Relaxed surfaces of Zn4Be16Se19 (I-4)

Miller indices refer to the conventional cell with roughly a = 11.5 Å, c = 10.3 Å. A slab's termination, or an adsorbate's site, needn't be the most stable one. Unless it was free, the lattice is the bulk crystal's, which may come from another functional.

A (310) slab (48 Be, 57 Se and 12 Zn atoms), relaxed in r2SCAN+rVV10 with the first 39 atoms held:
117
Lattice="10.3082 0 0 -5.1541 18.2409 0 0 0 23.4998" pbc="T T F"
Se 5.093 0.023 10.647
Be 3.808 1.84 10.618
Se 5.215 7.271 10.65
Be -1.293 16.427 10.644
Be 8.962 1.809 10.727
Se -0.061 3.625 10.698
Se 5.115 3.652 10.691
Be -1.293 5.462 10.701
Be 3.846 5.483 10.67
Se 0.039 7.278 10.676
Be -1.251 9.082 10.66
Zn 4.147 9.506 10.686
Se 0 10.945 10.672
Zn 4.147 12.384 10.659
Be -1.251 12.807 10.685
Se 0.039 14.611 10.669
Se 5.215 14.618 10.695
Be 3.846 16.406 10.675
Se 5.115 18.237 10.654
Zn 6.161 10.958 12.111
Se 2.56 1.794 12.434
Se 7.719 9.078 12.42
Be 1.251 0.012 12.458
Be 1.308 3.646 12.486
Be 6.447 3.677 12.507
Se 2.577 5.472 12.497
Se 7.731 5.472 12.497
Be 1.308 7.299 12.507
Be 6.447 7.268 12.486
Be 1.251 10.932 12.535
Se 2.589 12.692 12.539
Se -2.56 12.831 12.467
Be 1.346 14.538 12.481
Be -3.808 14.647 12.512
Se 2.594 16.355 12.526
Se -2.565 16.493 12.454
Se 7.719 1.867 12.573
Se 2.56 9.15 12.559
Zn 1.007 18.227 12.882
Se 0.13 0.039 6.848
Se 5.246 3.647 6.905
Se 0.151 7.274 6.876
Se 5.265 7.326 6.885
Se -0.012 10.914 6.878
Se 5.163 10.97 6.862
Se 0.051 14.554 6.922
Se 5.217 14.63 6.921
Se 0.124 18.207 6.892
Be 4.269 1.792 7.391
Be 4.27 5.503 7.405
Be -0.966 9.058 7.417
Be 4.18 9.133 7.378
Be 4.165 12.802 7.38
Be -0.929 16.402 7.426
Be 4.217 16.482 7.422
Zn 9.611 2.249 7.476
Zn -0.676 5.053 7.454
Be -0.996 12.736 7.451
Zn 1.134 3.663 8.527
Se 2.591 1.756 8.747
Be 1.223 10.954 8.732
Be -3.894 18.212 8.749
Be 6.444 0.005 8.798
Be 6.38 3.638 8.849
Se 2.618 5.561 8.795
Be 6.465 7.236 8.773
Be 1.293 7.345 8.781
Se 2.556 9.189 8.787
Se 2.539 12.743 8.779
Be -3.876 14.63 8.799
Be 1.28 14.594 8.791
Se -2.58 16.419 8.819
Se 2.575 16.423 8.843
Se 7.674 1.851 8.911
Se 7.702 5.406 8.884
Se 7.74 9.036 8.875
Se -2.593 12.821 8.91
Zn 6.156 10.929 9.117
Se -0.088 7.316 14.242
Se 10.273 -0.001 14.331
Se 5.201 3.658 14.315
Se 5.108 7.297 14.317
Be -1.364 9.146 14.347
Se -0.035 10.948 14.348
Se 5.077 10.956 14.318
Se 0.041 14.559 14.286
Se 5.162 14.601 14.34
Zn 4.1 1.445 14.388
Be 8.987 1.852 14.435
Se 0.03 3.644 14.355
Be 3.853 5.429 14.387
Be -1.308 5.47 14.376
Be 3.804 9.145 14.449
Be -1.325 12.774 14.374
Be 3.827 12.779 14.427
Be 3.831 16.401 14.406
Zn -1.047 16.775 14.408
Zn 6.35 0.029 15.423
Be 1.71 3.535 15.732
Be 6.818 3.729 15.729
Be 6.769 7.316 15.7
Be 6.776 10.968 15.657
Be -3.476 14.611 15.715
Be 1.64 14.558 15.717
Be 1.627 10.988 15.763
Be -3.565 18.188 15.764
Zn 1.627 7.266 15.875
Se -2.547 9.147 16.225
Se -2.512 12.769 16.245
Se 2.528 16.423 16.22
Se 7.693 1.861 16.256
Se 2.79 5.278 16.338
Se 7.827 5.533 16.269
Se 2.652 12.788 16.318
Se 2.652 1.698 16.362
Se 2.732 9.267 16.398
Se -2.51 16.43 16.369

A (100) slab (32 Be, 38 Se and 8 Zn atoms), relaxed in r2SCAN+rVV10 with the first 42 atoms held:
78
Lattice="10.3082 0 0 0 11.5365 0 0 0 28.8007" pbc="T T F"
Se 2.577 0 11.516
Se 7.731 0 11.516
Se 0 5.768 11.516
Zn 4.147 7.138 11.958
Be 1.308 1.73 12.104
Be 6.447 1.707 12.074
Be 9.057 7.531 12.117
Se 7.719 3.445 12.584
Se 2.56 3.469 12.738
Se 0.039 9.248 12.672
Se 5.215 9.246 12.7
Zn 6.161 5.326 12.886
Be 3.846 10.949 13.246
Be 9.015 10.978 13.223
Be 1.251 5.168 13.279
Se 5.115 1.156 13.805
Se 10.247 1.184 13.806
Se 2.589 6.836 13.84
Se 7.748 6.99 13.815
Be 3.808 2.852 14.447
Be 8.962 2.916 14.354
Be 1.346 8.606 14.368
Be 6.5 8.699 14.432
Se 5.093 4.585 14.994
Se 10.27 4.612 14.996
Se 2.594 10.314 14.986
Se 7.743 10.469 14.961
Be 6.405 0.601 15.521
Be 3.861 6.326 15.578
Be 9 6.356 15.555
Zn 1.007 0.442 15.915
Se 7.714 2.299 16.062
Se 0.061 8.058 16.101
Se 5.193 8.057 16.128
Se 2.565 2.323 16.217
Be 6.462 4.039 16.697
Be 1.293 4.062 16.726
Be 3.903 9.774 16.684
Zn 9.301 10.167 16.842
Se 5.154 0 17.284
Se 2.577 5.768 17.284
Se 7.731 5.768 17.284
Se 7.598 9.091 6.94
Se 7.858 1.095 7.944
Be 6.784 10.748 7.925
Be 8.72 9.045 8.655
Be 6.911 2.636 8.99
Se 7.82 4.549 9.063
Se 0.102 10.339 9.066
Se 5.046 10.285 9.21
Be 9.156 0.603 9.698
Be 4.177 0.421 10.116
Se 5.151 2.359 10.247
Se 0.131 2.288 10.342
Zn 6.54 6.051 10.306
Se 7.724 8.129 10.452
Be 9.15 4.002 10.859
Be 6.409 9.869 10.923
Be 0.943 10.178 10.956
Zn 4.33 4.382 11.361
Zn 9.484 1.387 17.44
Be 6.097 7.126 17.845
Be 3.996 1.766 17.942
Be 1.255 7.436 17.878
Se 2.57 9.175 18.348
Se 5.285 3.48 18.459
Zn 1.386 11.254 18.495
Se 10.305 3.409 18.553
Be 9.331 5.347 18.685
Be 4.002 5.165 19.103
Se 10.2 7.02 19.591
Se 2.666 1.22 19.738
Se 5.257 6.966 19.735
Be 1.757 3.132 19.811
Be 3.566 8.26 20.145
Se 2.704 4.673 20.856
Be 1.63 6.557 20.876
Se 2.444 8.214 21.861

A (101) slab (32 Be, 38 Se and 8 Zn atoms), relaxed in r2SCAN+rVV10 with the first 35 atoms held:
78
Lattice="9.6494 0 0 -2.753 9.2483 0 0 0 29.2068" pbc="T T F"
Be 5.533 5.269 11.22
Se 3.495 6.114 11.375
Be 7.587 2.287 11.51
Se 5.506 3.09 11.752
Be 6.91 8.542 11.925
Se 7.64 0.167 12.135
Be -0.679 5.544 12.336
Be 1.386 2.604 12.639
Se 6.916 6.379 12.552
Se -0.671 3.368 12.847
Be 0.686 8.841 13.119
Se 1.364 0.459 13.233
Be 2.744 5.882 13.468
Se 0.681 6.687 13.674
Be 4.761 2.896 13.86
Se 2.714 3.729 14.042
Se 4.769 0.772 14.476
Zn 7.167 0.143 14.55
Be 6.216 6.1 14.657
Se 4.167 6.945 14.853
Zn 8.275 2.733 15.139
Se 6.138 3.95 15.231
Zn 0.231 0.38 15.434
Be -0.026 6.482 15.773
Se -2.114 7.248 15.998
Be 2.062 3.529 16.188
Se 0.014 4.328 16.43
Be 4.045 0.542 16.545
Se 2.007 1.402 16.797
Be 3.435 6.763 16.932
Se 1.36 7.623 17.092
Zn 7.714 0.892 17.259
Be 5.474 3.81 17.338
Se 3.434 4.635 17.517
Se 5.44 1.663 17.868
Se 1.512 1.926 6.983
Se 0.475 7.886 7.336
Be 3.308 0.775 7.431
Zn 2.532 4.005 7.658
Zn 2.431 6.584 7.905
Se 4.804 2.138 8.154
Be 6.677 1.229 8.526
Se 4.145 8.331 8.587
Se 6.034 5.392 8.948
Be 6.093 7.497 8.974
Be 0.739 1.642 9.063
Se 8.276 2.467 9.287
Be 7.954 4.616 9.28
Be -0.021 7.921 9.512
Se -2.058 8.774 9.754
Zn 2.079 4.952 9.912
Se -0.147 5.796 10.162
Be 4.202 1.916 10.362
Se 2.099 2.651 10.503
Be 3.472 8.265 10.873
Se 1.381 9.009 10.934
Be 6.847 7.051 18.124
Se 4.812 7.885 18.216
Be -0.718 4.157 18.522
Se 6.873 4.926 18.705
Be 1.443 1.212 18.995
Se 9.011 2.018 19.013
Be 0.745 7.501 19.268
Se -1.405 8.229 19.436
Be 2.901 4.338 19.736
Se 0.811 5.273 19.677
Be 4.765 1.428 20.193
Se 2.734 2.262 20.351
Be 4.008 7.707 20.498
Se 1.986 8.528 20.682
Be 7.804 1.49 20.776
Be 6.066 4.715 20.876
Se 4.076 5.577 21.045
Be 7.082 7.812 21.257
Se 6.158 2.6 21.474
Zn -0.447 5.56 21.532
Se 5.377 8.914 21.809
Se 7.231 6.015 22.468

A (111) slab (64 Be, 76 Se and 16 Zn atoms), relaxed in r2SCAN+rVV10 with the first 57 atoms held:
156
Lattice="15.471 0 0 6.8683 13.8628 0 0 0 26.5769" pbc="T T F"
Be 17.616 6.066 11.127
Be 13.267 13.098 11.144
Se 17.182 3.884 11.21
Se 12.896 10.933 11.313
Be 9.051 1.767 11.402
Be 4.757 8.708 11.44
Se 4.281 6.514 11.613
Se 15.415 13.445 11.61
Be 11.594 4.323 11.745
Be 7.325 11.231 11.739
Se 11.187 2.142 11.899
Se 6.886 9.073 11.899
Zn 16.688 9.584 11.93
Be 14.185 6.836 12.078
Se 13.74 4.669 12.234
Se 9.445 11.582 12.264
Zn 2.735 0.19 12.359
Be 5.65 2.539 12.387
Se 16.324 7.2 12.507
Se 5.176 0.39 12.603
Be 8.181 5.089 12.62
Be 19.421 12.039 12.707
Se 7.789 2.9 12.847
Se 18.972 9.864 12.847
Be 10.756 7.642 12.964
Zn 15.513 0.798 13.119
Se 10.287 5.488 13.135
Se 21.568 12.339 13.21
Zn 2.076 2.796 13.388
Be 13.289 10.214 13.367
Se 12.904 8.008 13.499
Be 4.735 5.81 13.677
Be 15.893 12.778 13.664
Se 4.374 3.61 13.841
Se 15.425 10.617 13.772
Be 11.631 1.467 13.972
Be 7.303 8.376 13.952
Se 6.917 6.202 14.074
Se 18.07 13.147 14.102
Be 14.134 4.036 14.342
Be 9.88 10.866 14.326
Se 9.446 8.684 14.409
Se 13.763 1.87 14.511
Be 16.787 6.567 14.601
Be 12.493 13.509 14.639
Se 16.282 4.383 14.809
Se 12.016 11.315 14.811
Be 8.192 2.168 14.938
Be 19.33 9.123 14.943
Se 7.753 0.011 15.098
Zn 2.084 0.522 15.128
Se 3.451 6.942 15.098
Be 6.45 11.636 15.276
Se 6.005 9.469 15.433
Se 10.312 2.52 15.462
Zn 10.471 4.99 15.558
Be 13.385 7.339 15.585
Se 19.914 12.167 6.935
Se 15.608 0.917 7.197
Se 11.45 7.809 7.229
Be 13.562 0.243 7.338
Zn 9.232 6.772 7.343
Se 13.898 10.413 7.53
Se 2.668 3.516 7.568
Be 16.092 2.92 7.688
Be 11.847 9.816 7.74
Se 16.361 12.86 7.732
Se 5.181 6.041 7.943
Be 14.306 12.429 7.997
Be 3.118 5.549 8.053
Be 9.94 0.984 8.311
Se 12.031 1.638 8.274
Se 7.65 8.636 8.253
Be 5.547 8.086 8.367
Se 14.595 4.245 8.538
Zn 8.884 4.855 8.62
Be 8.194 10.652 8.643
Se 10.316 11.17 8.586
Be 12.522 3.693 8.686
Se 12.844 13.759 8.925
Be 15.107 6.257 9.001
Se 17.131 6.88 8.95
Be 20.25 11.662 8.967
Be 10.766 13.216 9.034
Se 8.593 2.419 9.188
Be 0.434 0.305 9.313
Be 6.52 1.946 9.299
Se 19.729 9.486 9.335
Be 11.664 7.222 9.361
Zn 17.306 9.318 9.532
Be 3.005 2.872 9.686
Se 11.233 5.035 9.65
Se 6.91 11.988 9.653
Se 2.538 0.709 9.905
Zn 14.628 9.88 9.855
Se 13.792 7.557 10.002
Be 5.569 5.475 10.108
Zn 16.749 12.12 10.051
Se 5.145 3.242 10.269
Be 12.482 0.997 10.512
Be 8.14 7.959 10.455
Se 7.681 5.803 10.575
Se 19.038 12.673 10.593
Se 14.657 1.399 10.82
Be 15.031 3.559 10.811
Se 10.337 8.318 10.834
Be 10.753 10.49 10.844
Se 8.597 11.996 15.69
Se 12.929 5.189 15.794
Be 15.937 9.824 15.835
Be 4.833 2.905 15.887
Se 4.36 0.769 16.023
Se 15.53 7.668 16.073
Se 18.022 10.314 16.269
Be 18.428 12.521 16.29
Se 6.937 3.295 16.365
Zn 7.69 5.674 16.441
Be 14.073 1.201 16.672
Zn 9.77 7.635 16.708
Se 20.619 12.831 16.662
Se 0.81 1.564 16.949
Be 16.641 3.762 16.923
Be 12.394 10.659 16.911
Se 12.136 8.421 17.049
Se 14.613 11.102 17.125
Se 3.456 4.11 17.201
Be 3.989 6.35 17.319
Be 15.138 13.311 17.285
Be 10.78 1.819 17.649
Be 6.514 8.793 17.746
Se 17.23 13.51 17.797
Be 13.351 4.367 17.95
Se 6.077 6.646 17.934
Be 9.136 11.258 17.923
Zn 9.973 5.143 18.05
Se 12.885 2.227 18.131
Be 7.65 2.256 18.132
Se 8.618 9.111 18.185
Be 11.678 13.805 18.17
Be 15.994 6.817 18.252
Zn 18.838 9.28 18.281
Se 11.242 11.677 18.407
Be 5.967 11.872 18.432
Se 15.495 4.711 18.458
Se 6.895 0.373 18.731
Be 1.643 0.458 18.652
Be 3.473 2.79 18.751
Se 18.083 7.148 18.832
Be 12.859 7.354 18.809
Zn 14.744 9.756 18.937
Se 9.401 3.026 18.999
Se 5.344 10.015 19.23
Se 11.959 5.542 19.321
Se 7.814 12.453 19.309
Se 3.443 1.044 19.73
Se 14.669 7.766 19.936
